Relaxed structures from a DFT study of gaseous HfEtCl; name: chloro(ethyl)hafnium

They can include metastable forms and fragments. An ion may have rearranged or come apart. Learned potentials proposed many of the starting structures.

The neutral form of HfEtCl (2 C, 1 Cl, 5 H and 1 Hf atoms, singlet), relaxed in ωB97X-D3(BJ):
9
pbc="F F F"
Hf -1.548 1.166 -0.95
C 0.874 -0.769 0.606
C 0.248 0.357 -0.193
H 0.451 -0.801 1.613
H 1.96 -0.672 0.702
H 0.665 -1.731 0.134
H 0.695 0.426 -1.223
H 0.481 1.36 0.262
Cl -3.826 0.663 -0.95

The cation of HfEtCl (2 C, 1 Cl, 5 H and 1 Hf atoms, charge +1, doublet), relaxed in ωB97X-D3(BJ):
9
pbc="F F F"
Hf 0.173 0.746 1.44
C 0.062 0.456 -0.976
C -0.16 -0.737 -0.014
H 1.065 0.925 -0.848
H -0.709 1.248 -0.859
H 0.027 0.187 -2.031
H 0.595 -1.515 -0.131
H -1.161 -1.162 -0.098
Cl 0.109 -0.148 3.517

The anion of HfEtCl (2 C, 1 Cl, 5 H and 1 Hf atoms, charge -1, doublet), relaxed in ωB97X-D3(BJ):
9
pbc="F F F"
Hf -1.484 -1.582 -0.003
C 0.906 0.978 0.153
C -0.009 -0.039 -0.513
H 1.6 0.482 0.841
H 1.513 1.568 -0.55
H 0.325 1.687 0.751
H 0.572 -0.753 -1.148
H -0.704 0.452 -1.237
Cl -2.72 -2.794 1.705
